Relaxed structures: P21/m TaSe3(001) on Fm-3m NiSi2(111)

4 cells of TaSe3(001) on 11 of NiSi2(111), with [100] along [2-31]; the film is strained by +3.0% and −3.8% in the plane and +0.8% along its normal. The learned potential PET-MAD placed the film on the substrate, for up to three pairs of terminations. DFT then relaxed up to 6 Å on each side of the interface, with the rest of the substrate held and the rest of the film rigid, and the same atoms of each slab alone.

The interface (44 Ni, 96 Se, 88 Si and 32 Ta atoms), relaxed in r2SCAN+rVV10:
260
Lattice="-1.9002 9.8737 0 -13.3013 -3.2912 0 0 0 44.8" pbc="T T F"
Si -13.304 -1.093 6.559
Si -9.504 -1.093 6.559
Si -5.704 -1.093 6.559
Si -11.404 2.198 6.559
Si -7.604 2.198 6.559
Si -3.803 2.198 6.559
Si -13.304 5.489 6.559
Si -9.504 5.489 6.559
Si -5.704 5.489 6.559
Si -1.903 5.489 6.559
Si -3.803 8.78 6.559
Ni -11.405 0.004 7.319
Ni -7.604 0.004 7.319
Ni -3.804 0.004 7.319
Ni -0.004 0.004 7.319
Ni -13.305 3.296 7.319
Ni -9.505 3.296 7.319
Ni -5.704 3.296 7.319
Ni -1.904 3.296 7.319
Ni -11.405 6.587 7.319
Ni -7.604 6.587 7.319
Ni -3.804 6.587 7.319
Si -11.404 -2.189 8.039
Si -13.305 1.102 8.039
Si -9.504 1.102 8.039
Si -5.704 1.102 8.039
Si -1.903 1.102 8.039
Si -11.404 4.393 8.039
Si -7.604 4.393 8.039
Si -3.804 4.393 8.039
Si -9.504 7.684 8.039
Si -5.704 7.684 8.039
Si -1.903 7.684 8.039
Si -11.404 0.001 9.606
Si -7.603 0.001 9.606
Si -3.803 0.001 9.606
Si -0.003 0.001 9.606
Si -13.304 3.293 9.606
Si -9.504 3.293 9.606
Si -5.703 3.292 9.606
Si -1.903 3.292 9.606
Si -11.404 6.584 9.606
Si -7.603 6.584 9.606
Si -3.803 6.584 9.606
Ni -11.404 -2.193 10.403
Ni -13.304 1.099 10.403
Ni -9.504 1.099 10.403
Ni -5.703 1.099 10.403
Ni -1.903 1.099 10.403
Ni -11.404 4.39 10.403
Ni -7.603 4.39 10.403
Ni -3.803 4.39 10.403
Ni -9.504 7.681 10.403
Ni -5.703 7.681 10.403
Ni -1.903 7.681 10.403
Si -13.303 -1.096 11.153
Si -9.503 -1.096 11.153
Si -5.703 -1.096 11.153
Si -11.403 2.196 11.153
Si -7.603 2.196 11.153
Si -3.802 2.196 11.153
Si -13.303 5.487 11.153
Si -9.503 5.487 11.153
Si -5.703 5.487 11.153
Si -1.902 5.487 11.153
Si -3.802 8.778 11.153
Si -11.395 -2.201 12.713
Si -13.304 1.099 12.727
Si -9.503 1.1 12.719
Si -5.698 1.106 12.719
Si -1.896 1.095 12.726
Si -11.402 4.39 12.72
Si -7.605 4.405 12.721
Si -3.803 4.401 12.728
Si -9.5 7.685 12.707
Si -5.702 7.695 12.711
Si -1.904 7.675 12.729
Ni -13.288 -1.105 13.456
Ni -9.495 -1.102 13.459
Ni -5.706 -1.09 13.46
Ni -11.404 2.193 13.478
Ni -7.605 2.204 13.47
Ni -3.797 2.196 13.474
Ni -13.298 5.482 13.471
Ni -9.508 5.505 13.474
Ni -5.711 5.518 13.466
Ni -1.907 5.482 13.492
Ni -3.81 8.775 13.49
Si -5.696 3.315 14.224
Si -11.397 -0.011 14.258
Si -7.607 0.003 14.255
Si -3.814 -0.002 14.283
Si -13.308 3.288 14.284
Si -9.51 3.31 14.253
Si -1.888 3.275 14.268
Si -11.417 6.586 14.29
Si -7.611 6.602 14.287
Si -3.803 6.578 14.31
Si -1.904 9.863 14.27
Si -13.272 -1.142 15.839
Si -9.493 -1.12 15.836
Si -5.72 -1.1 15.835
Si -7.599 2.225 15.841
Si -11.402 2.184 15.867
Si -3.796 2.201 15.867
Si -13.313 5.466 15.861
Si -9.526 5.518 15.854
Si -5.713 5.541 15.856
Si -1.902 5.46 15.908
Si -3.824 8.758 15.887
Ni -11.379 -0.037 16.506
Ni -7.612 0.011 16.506
Ni -3.84 0.004 16.542
Ni -1.853 3.23 16.518
Ni -13.303 3.273 16.549
Ni -9.51 3.323 16.501
Ni -5.684 3.352 16.454
Ni -1.91 9.837 16.526
Ni -11.435 6.588 16.575
Ni -7.628 6.617 16.565
Ni -3.792 6.563 16.599
Si -7.606 4.416 17.249
Si -13.258 1.044 17.292
Si -1.895 1.048 17.334
Si -9.501 1.092 17.256
Si -5.74 1.128 17.268
Si -3.753 4.318 17.343
Si -11.413 4.391 17.301
Si -9.539 7.723 17.335
Si -11.452 -2.192 17.361
Si -5.7 7.684 17.359
Si -1.884 7.676 17.362
Se -6.277 2.305 19.334
Se -9.586 1.735 19.545
Se -2.19 0.394 19.699
Se -13.028 1.163 19.655
Se -3.223 3.701 19.702
Se -12.173 -2.212 19.884
Se -8.83 -1.513 20.035
Se -5.488 -0.718 20.059
Se -11.745 5.135 20.224
Se -8.411 5.991 20.226
Se -5.081 6.841 20.195
Se -1.787 7.594 20.197
Ta -0.988 2.462 20.735
Ta -10.928 -0.121 20.803
Ta -7.561 0.622 20.843
Ta -4.26 1.55 20.771
Ta -13.605 5.524 21.996
Ta -10.289 6.373 22.005
Ta -6.945 7.211 22.006
Ta -3.597 7.944 22.025
Se -6.163 2.088 22.427
Se -12.786 0.389 22.475
Se -9.477 1.219 22.476
Se -2.802 2.877 22.465
Se -0.506 0.375 22.638
Se -10.491 -2.099 22.722
Se -3.774 -0.429 22.691
Se -11.496 4.118 22.683
Se -8.18 4.953 22.65
Se -4.863 5.747 22.676
Se -1.502 6.567 22.713
Se -7.14 -1.274 22.768
Se -13.624 5.664 24.791
Se -10.299 6.487 24.791
Se -6.974 7.31 24.791
Se -3.648 8.133 24.791
Se -12.58 -0.503 24.916
Se -9.255 0.32 24.916
Se -5.93 1.143 24.916
Se -2.604 1.965 24.916
Se -11.36 3.234 25.176
Se -8.035 4.057 25.176
Se -4.709 4.88 25.176
Se -1.384 5.703 25.176
Ta -10.492 -1.973 25.496
Ta -7.166 -1.15 25.496
Ta -3.841 -0.327 25.496
Ta -0.516 0.496 25.496
Ta -13.272 3.777 26.901
Ta -9.947 4.599 26.901
Ta -6.622 5.422 26.901
Ta -3.296 6.245 26.901
Se -12.387 -1.545 27.248
Se -9.062 -0.723 27.248
Se -5.737 0.1 27.248
Se -2.411 0.923 27.248
Se -12.035 6.053 27.515
Se -8.71 6.876 27.515
Se -5.384 7.698 27.515
Se -2.059 8.521 27.515
Se -11.24 2.551 27.986
Se -7.915 3.374 27.986
Se -4.59 4.197 27.986
Se -1.264 5.019 27.986
Se -13.401 4.065 29.726
Se -10.076 4.888 29.726
Se -6.751 5.711 29.726
Se -3.425 6.533 29.726
Se -12.604 0.562 30.195
Se -9.279 1.385 30.195
Se -5.953 2.208 30.195
Se -2.628 3.031 30.195
Se -10.354 -1.712 30.463
Se -7.029 -0.89 30.463
Se -3.703 -0.067 30.463
Se -0.378 0.756 30.463
Ta -11.369 2.838 30.81
Ta -8.044 3.661 30.81
Ta -4.718 4.483 30.81
Ta -1.393 5.306 30.81
Ta -12.249 -1.289 32.215
Ta -8.923 -0.467 32.215
Ta -5.598 0.356 32.215
Ta -2.273 1.179 32.215
Se -13.279 3.378 32.536
Se -9.954 4.201 32.536
Se -6.628 5.024 32.536
Se -3.303 5.847 32.536
Se -12.06 7.116 32.799
Se -8.735 7.939 32.799
Se -5.41 8.762 32.799
Se -2.084 9.585 32.799
Se -11.015 0.949 32.92
Se -7.689 1.772 32.92
Se -4.364 2.595 32.92
Se -1.039 3.418 32.92
Se -12.274 -1.215 34.951
Se -8.949 -0.393 34.951
Se -5.623 0.43 34.951
Se -2.298 1.253 34.951
Se -13.16 2.481 35.149
Se -9.835 3.303 35.149
Se -6.509 4.126 35.149
Se -3.184 4.949 35.149
Se -11.847 6.209 35.278
Se -8.521 7.032 35.278
Se -5.196 7.855 35.278
Se -1.871 8.678 35.278
Ta -11.048 1.002 35.675
Ta -7.723 1.825 35.675
Ta -4.398 2.648 35.675
Ta -1.072 3.471 35.675
Ta -13.735 6.778 36.972
Ta -10.41 7.6 36.972
Ta -7.085 8.423 36.972
Ta -3.759 9.246 36.972
Se -12.941 1.479 37.422
Se -9.616 2.302 37.422
Se -6.29 3.125 37.422
Se -2.965 3.948 37.422
Se -10.616 -0.843 37.682
Se -7.291 -0.02 37.682
Se -3.965 0.803 37.682
Se -0.64 1.626 37.682
Se -11.773 5.975 38.4
Se -8.448 6.798 38.4
Se -5.122 7.621 38.4
Se -1.797 8.444 38.4

The strained slab of P21/m TaSe3(001) alone (96 Se and 32 Ta atoms), relaxed in r2SCAN+rVV10:
128
Lattice="-1.9002 9.8737 0 -13.3013 -3.2912 0 0 0 33.6" pbc="T T F"
Se -12.83 0.582 7.24
Se -9.505 1.405 7.24
Se -6.18 2.228 7.24
Se -2.855 3.051 7.24
Se -12.095 -2.454 7.979
Se -8.77 -1.631 7.979
Se -5.444 -0.808 7.979
Se -2.119 0.015 7.979
Se -11.686 5.144 8.22
Se -8.361 5.967 8.22
Se -5.036 6.79 8.22
Se -1.71 7.613 8.22
Ta -10.875 -0.211 8.673
Ta -7.549 0.612 8.673
Ta -4.224 1.435 8.673
Ta -0.899 2.257 8.673
Ta -13.565 5.556 9.97
Ta -10.24 6.379 9.97
Ta -6.915 7.201 9.97
Ta -3.589 8.024 9.97
Se -12.761 0.353 10.371
Se -9.436 1.176 10.371
Se -6.11 1.999 10.371
Se -2.785 2.821 10.371
Se -11.461 4.105 10.56
Se -8.136 4.928 10.56
Se -4.81 5.751 10.56
Se -1.485 6.574 10.56
Se -10.437 -2.088 10.705
Se -7.111 -1.265 10.705
Se -3.786 -0.442 10.705
Se -0.461 0.381 10.705
Se -13.599 5.643 12.736
Se -10.274 6.466 12.736
Se -6.948 7.289 12.736
Se -3.623 8.112 12.736
Se -12.555 -0.524 12.862
Se -9.23 0.299 12.862
Se -5.904 1.122 12.862
Se -2.579 1.945 12.862
Se -11.335 3.213 13.121
Se -8.01 4.036 13.121
Se -4.684 4.859 13.121
Se -1.359 5.682 13.121
Ta -10.466 -1.993 13.441
Ta -7.141 -1.171 13.441
Ta -3.816 -0.348 13.441
Ta -0.49 0.475 13.441
Ta -13.247 3.756 14.846
Ta -9.922 4.579 14.846
Ta -6.596 5.401 14.846
Ta -3.271 6.224 14.846
Se -12.362 -1.566 15.194
Se -9.037 -0.743 15.194
Se -5.711 0.08 15.194
Se -2.386 0.902 15.194
Se -12.01 6.032 15.461
Se -8.684 6.855 15.461
Se -5.359 7.678 15.461
Se -2.034 8.501 15.461
Se -11.215 2.53 15.931
Se -7.89 3.353 15.931
Se -4.564 4.176 15.931
Se -1.239 4.999 15.931
Se -13.376 4.044 17.671
Se -10.051 4.867 17.671
Se -6.726 5.69 17.671
Se -3.4 6.513 17.671
Se -12.579 0.542 18.141
Se -9.254 1.365 18.141
Se -5.928 2.187 18.141
Se -2.603 3.01 18.141
Se -10.329 -1.733 18.408
Se -7.003 -0.91 18.408
Se -3.678 -0.088 18.408
Se -0.353 0.735 18.408
Ta -11.344 2.817 18.756
Ta -8.018 3.64 18.756
Ta -4.693 4.463 18.756
Ta -1.368 5.285 18.756
Ta -12.223 -1.31 20.161
Ta -8.898 -0.487 20.161
Ta -5.573 0.336 20.161
Ta -2.247 1.158 20.161
Se -13.254 3.358 20.482
Se -9.928 4.18 20.482
Se -6.603 5.003 20.482
Se -3.278 5.826 20.482
Se -12.035 7.095 20.745
Se -8.71 7.918 20.745
Se -5.384 8.741 20.745
Se -2.059 9.564 20.745
Se -10.989 0.929 20.865
Se -7.664 1.751 20.865
Se -4.339 2.574 20.865
Se -1.013 3.397 20.865
Se -12.249 -1.236 22.896
Se -8.923 -0.413 22.896
Se -5.598 0.41 22.896
Se -2.273 1.232 22.896
Se -13.135 2.46 23.095
Se -9.809 3.283 23.095
Se -6.484 4.105 23.095
Se -3.159 4.928 23.095
Se -11.821 6.189 23.224
Se -8.496 7.011 23.224
Se -5.171 7.834 23.224
Se -1.845 8.657 23.224
Ta -11.023 0.982 23.62
Ta -7.698 1.804 23.62
Ta -4.372 2.627 23.62
Ta -1.047 3.45 23.62
Ta -13.71 6.757 24.918
Ta -10.385 7.58 24.918
Ta -7.059 8.402 24.918
Ta -3.734 9.225 24.918
Se -12.916 1.459 25.368
Se -9.59 2.281 25.368
Se -6.265 3.104 25.368
Se -2.94 3.927 25.368
Se -10.591 -0.863 25.627
Se -7.265 -0.04 25.627
Se -3.94 0.782 25.627
Se -0.615 1.605 25.627
Se -11.748 5.954 26.346
Se -8.422 6.777 26.346
Se -5.097 7.6 26.346
Se -1.772 8.423 26.346
